Relaxed surfaces of Ta5Sn (Cmmm)

Miller indices refer to the conventional cell with roughly a = 4.6 Å, b = 13.8 Å, c = 3.5 Å. A slab's termination, or an adsorbate's site, needn't be the most stable one. Unless it was free, the lattice is the bulk crystal's, which may come from another functional.

A (131) slab (5 Sn and 25 Ta atoms), relaxed in r2SCAN:
30
Lattice="5.7889 0 0 0.2761 8.0331 0 0 0 24.5198" pbc="T T F"
Sn 1.062 6.558 7.113
Ta 4.705 1.088 7.56
Ta 5.738 3.707 7.627
Ta 2.82 3.903 7.617
Ta 3.924 6.569 7.586
Ta 1.849 1.26 7.677
Ta 3.695 2.411 9.817
Ta 1.789 5.151 9.818
Ta 0.796 2.487 9.93
Sn 4.703 5.162 9.926
Ta 2.914 7.744 9.87
Ta 5.818 7.834 9.883
Ta 1.569 0.913 12.197
Ta 0.772 6.312 12.22
Ta 4.465 1.051 12.3
Sn 2.618 3.682 12.26
Ta 5.513 3.682 12.26
Ta 3.667 6.45 12.323
Sn 0.533 2.201 14.593
Ta 4.44 4.876 14.59
Ta 5.484 7.562 14.637
Ta 3.448 2.212 14.702
Ta 1.542 4.952 14.703
Ta 2.599 7.652 14.65
Ta 3.387 6.103 16.843
Ta 1.313 0.794 16.934
Ta 2.417 3.46 16.903
Ta 5.288 3.656 16.893
Ta 0.532 6.275 16.96
Sn 4.175 0.805 17.407

A (100) slab (5 Sn and 25 Ta atoms), relaxed in r2SCAN:
30
Lattice="3.498 0 0 0 13.719 0 0 0 24.1251" pbc="T T F"
Sn 1.749 6.86 7.378
Ta 0 0 7.489
Ta 1.749 2.195 7.529
Ta 1.749 11.524 7.529
Ta 0 4.408 7.576
Ta 0 9.311 7.576
Ta 0 2.341 9.743
Ta 1.749 4.617 9.738
Ta 1.749 9.102 9.738
Ta 0 11.378 9.743
Sn 1.749 0 9.786
Ta 0 6.86 9.772
Ta 0 0 12.063
Ta 1.749 2.229 12.063
Ta 0 4.507 12.063
Sn 1.749 6.86 12.063
Ta 0 9.212 12.063
Ta 1.749 11.49 12.063
Sn 1.749 0 14.339
Ta 0 2.341 14.383
Ta 1.749 4.617 14.387
Ta 0 6.86 14.354
Ta 1.749 9.102 14.387
Ta 0 11.378 14.383
Ta 0 4.408 16.549
Ta 0 9.311 16.549
Ta 0 0 16.636
Ta 1.749 2.195 16.596
Ta 1.749 11.524 16.596
Sn 1.749 6.86 16.747
